Relaxed surfaces of ZnS2O6F2 (P-3)

Miller indices refer to the conventional cell with roughly a = 5.1 Å, c = 7.1 Å. A slab's termination, or an adsorbate's site, needn't be the most stable one. Unless it was free, the lattice is the bulk crystal's, which may come from another functional.

A (0001) slab (4 F, 12 O, 4 S and 2 Zn atoms), relaxed in r2SCAN+rVV10:
22
Lattice="4.9357 0 0 -2.4678 4.2744 0 0 0 26.8375" pbc="T T F"
F 2.468 1.425 6.966
S 2.468 1.425 8.521
O 3.284 0.278 8.86
O 1.067 1.291 8.86
O 3.053 2.705 8.86
Zn 0 0 10.074
O -0.58 1.568 11.291
O 1.4 2.988 11.291
O -0.82 3.993 11.291
S 0 2.85 11.628
F 0 2.85 13.185
F 2.468 1.425 13.652
S 2.468 1.425 15.209
O 3.288 0.281 15.547
O 1.067 1.286 15.547
O 3.048 2.707 15.547
Zn 0 0 16.764
O -0.585 1.57 17.978
O 1.401 2.983 17.978
O -0.816 3.996 17.978
S 0 2.85 18.316
F 0 2.85 19.872
